Relaxed crystal structures

GeW2S6 (P-6m2), relaxed in r2SCAN+rVV10:
{"group": "P-6m2", "cell": {"a": 3.227, "c": 19.183}, "sites": [["Ge", "1a", 0, 0, 0], ["W", "2g", 0, 0, 0.3233], ["S", "2h", "1/3", "2/3", 0.2429], ["S", "2h", "1/3", "2/3", 0.4038], ["S", "2i", "2/3", "1/3", 0.0795]]}

GeW2S6 (Pm), relaxed in r2SCAN+rVV10:
{"group": "Pm", "cell": {"a": 10.757, "b": 3.276, "c": 30.625, "beta": 88.35}, "sites": [["Ge", "1a", 0, 0, 0.0969], ["Ge", "1a", 0.3334, 0, 0.0984], ["Ge", "1a", 0.6668, 0, 0.0983], ["S", "1b", 0.0039, 0.5, 0.0491], ["S", "1b", 0.3378, 0.5, 0.0505], ["S", "1b", 0.6702, 0.5, 0.0504], ["S", "1a", 0.1612, 0, 0.1426], ["S", "1a", 0.4965, 0, 0.1435], ["S", "1a", 0.8313, 0, 0.1426], ["Ge", "1b", 0.182, 0.5, 0.9132], ["Ge", "1b", 0.5155, 0.5, 0.9118], ["Ge", "1b", 0.8489, 0.5, 0.9118], ["S", "1a", 0.1782, 0, 0.9611], ["S", "1a", 0.5121, 0, 0.9596], ["S", "1a", 0.8444, 0, 0.9596], ["S", "1b", 0.0208, 0.5, 0.8675], ["S", "1b", 0.3507, 0.5, 0.8676], ["S", "1b", 0.6859, 0.5, 0.8667], ["W", "1a", 0.0594, 0, 0.3011], ["W", "1b", 0.3094, 0.5, 0.302], ["W", "1a", 0.5591, 0, 0.302], ["W", "1b", 0.8093, 0.5, 0.3011], ["S", "1a", 0.2334, 0, 0.2511], ["S", "1b", 0.4816, 0.5, 0.2513], ["S", "1a", 0.7301, 0, 0.2507], ["S", "1b", 0.9819, 0.5, 0.25], ["S", "1a", 0.2223, 0, 0.3526], ["S", "1b", 0.4734, 0.5, 0.3529], ["S", "1a", 0.7244, 0, 0.3522], ["S", "1b", 0.9735, 0.5, 0.3518], ["W", "1a", 0.207, 0, 0.505], ["W", "1b", 0.457, 0.5, 0.5051], ["W", "1a", 0.707, 0, 0.5051], ["W", "1b", 0.957, 0.5, 0.5051], ["S", "1a", 0.0428, 0, 0.4542], ["S", "1b", 0.2929, 0.5, 0.4542], ["S", "1a", 0.5429, 0, 0.4543], ["S", "1b", 0.7929, 0.5, 0.4542], ["S", "1a", 0.0346, 0, 0.5559], ["S", "1b", 0.2845, 0.5, 0.5559], ["S", "1a", 0.5345, 0, 0.5559], ["S", "1b", 0.7846, 0.5, 0.5559], ["W", "1a", 0.0259, 0, 0.709], ["W", "1b", 0.276, 0.5, 0.7091], ["W", "1a", 0.5262, 0, 0.7081], ["W", "1b", 0.7758, 0.5, 0.7081], ["S", "1a", 0.1984, 0, 0.6583], ["S", "1b", 0.4473, 0.5, 0.6576], ["S", "1a", 0.6985, 0, 0.6572], ["S", "1b", 0.9494, 0.5, 0.6579], ["S", "1a", 0.1901, 0, 0.7601], ["S", "1b", 0.4418, 0.5, 0.759], ["S", "1a", 0.6901, 0, 0.7588], ["S", "1b", 0.9384, 0.5, 0.7594]]}

GeW2S6 (C2), relaxed in r2SCAN+rVV10:
{"group": "C2", "cell": {"a": 6.336, "b": 10.967, "c": 31.432, "beta": 87.79}, "sites": [["Ge", "4c", 0.1792, 0, 0.0273], ["Ge", "4c", 0.3125, 0.1646, 0.1165], ["Ge", "4c", 0.3127, 0.8343, 0.116], ["S", "4c", 0.8333, 0.0002, 0.0434], ["S", "4c", 0.3448, 0.1692, 0.0461], ["S", "4c", 0.3449, 0.8304, 0.0457], ["S", "4c", 0.4445, -0.001, 0.1473], ["S", "4c", -0.0213, 0.1743, 0.1429], ["S", "4c", -0.0199, 0.8251, 0.1429], ["W", "2b", 0, 0.0886, 0.5], ["W", "2b", 0, 0.5886, 0.5], ["W", "4c", 0.25, 0.3386, 0.5], ["S", "4c", 0.0095, 0.2552, 0.4502], ["S", "4c", 0.5096, 0.2553, 0.4502], ["S", "4c", 0.2595, 0.5052, 0.4502], ["S", "4c", 0.7596, 0.5052, 0.4502], ["W", "4c", 0.0378, 0.255, 0.301], ["W", "4c", 0.5379, 0.2555, 0.301], ["W", "4c", 0.2882, 0.5052, 0.301], ["W", "4c", 0.7886, 0.5051, 0.3009], ["S", "4c", 0.0482, 0.088, 0.2512], ["S", "4c", 0.5484, 0.0891, 0.2512], ["S", "4c", 0.2965, 0.3386, 0.2512], ["S", "4c", 0.7976, 0.3384, 0.2511], ["S", "4c", 0.0289, 0.0883, 0.3508], ["S", "4c", 0.5287, 0.0887, 0.3508], ["S", "4c", 0.2781, 0.3385, 0.3508], ["S", "4c", 0.7786, 0.3385, 0.3508]]}

GeW2S6 (P-1), relaxed in r2SCAN+rVV10:
{"group": "P-1", "cell": {"a": 11.526, "b": 6.32, "c": 23.079, "alpha": 85.97, "beta": 88.45, "gamma": 106.21}, "sites": [["Ge", "2i", -0.0334, 0.2511, 0.1005], ["Ge", "2i", 0.2165, 0.2439, 0.1037], ["Ge", "2i", 0.4653, 0.2404, 0.1051], ["Ge", "2i", 0.7186, 0.2536, 0.0981], ["S", "2i", 0.1215, 0.3952, 0.0367], ["S", "2i", 0.0609, 0.0984, 0.1665], ["S", "2i", 0.305, -0.0035, 0.0748], ["S", "2i", 0.3749, 0.477, 0.1395], ["S", "2i", 0.6096, 0.3937, 0.0361], ["S", "2i", 0.5738, 0.0964, 0.1657], ["S", "2i", 0.8093, 0.0157, 0.0652], ["S", "2i", 0.877, 0.4926, 0.1324], ["W", "2i", 0.0972, 0.3336, 0.3639], ["W", "2i", 0.0973, 0.8336, 0.364], ["W", "2i", 0.3474, 0.2092, 0.3647], ["W", "2i", 0.3471, 0.7084, 0.3644], ["W", "2i", 0.5972, 0.0839, 0.364], ["W", "2i", 0.5974, 0.5838, 0.3642], ["W", "2i", 0.8472, 0.4584, 0.3642], ["W", "2i", 0.8474, 0.9588, 0.364], ["S", "2i", 0.189, 0.1471, 0.2967], ["S", "2i", 0.188, 0.6467, 0.296], ["S", "2i", 0.4379, 0.5218, 0.2966], ["S", "2i", 0.4365, 1.0215, 0.2968], ["S", "2i", 0.6878, 0.3971, 0.2962], ["S", "2i", 0.6878, 0.8965, 0.2962], ["S", "2i", 0.9375, 0.2719, 0.2962], ["S", "2i", 0.9375, 0.7708, 0.2963], ["S", "2i", 0.1736, 0.1047, 0.4321], ["S", "2i", 0.1736, 0.6045, 0.4319], ["S", "2i", 0.4244, 0.4806, 0.4323], ["S", "2i", 0.4243, 0.9797, 0.4322], ["S", "2i", 0.674, 0.3546, 0.432], ["S", "2i", 0.6743, 0.8555, 0.4319], ["S", "2i", 0.9241, 0.2297, 0.4319], ["S", "2i", 0.9241, 0.7299, 0.4319]]}

GeW2S6 (C2/m), relaxed in r2SCAN+rVV10:
{"group": "C2/m", "cell": {"a": 17.351, "b": 3.281, "c": 5.999, "beta": 89.55}, "sites": [["Ge", "2a", 0, 0, 0], ["W", "4i", 0.3156, 0, 0.0077], ["S", "4i", 0.1149, 0, 0.2232], ["S", "4i", 0.7799, 0, 0.2797], ["S", "4i", 0.4396, 0, 0.228]]}

GeW2S6 (P21/c), relaxed in r2SCAN+rVV10:
{"group": "P2_1/c", "cell": {"a": 22.437, "b": 6.304, "c": 5.599, "beta": 91.06}, "sites": [["Ge", "4e", 0.0967, 0.2495, 0.0076], ["W", "4e", 0.3597, 0.1249, 0.2456], ["W", "4e", 0.36, 0.6249, 0.2452], ["S", "4e", 0.045, 0.0496, 0.7533], ["S", "4e", 0.1498, 0.0554, 0.262], ["S", "4e", 0.2904, 0.1249, 0.5731], ["S", "4e", 0.2906, 0.6256, 0.5715], ["S", "4e", 0.4291, 0.1254, 0.5825], ["S", "4e", 0.4291, 0.6248, 0.5827]]}
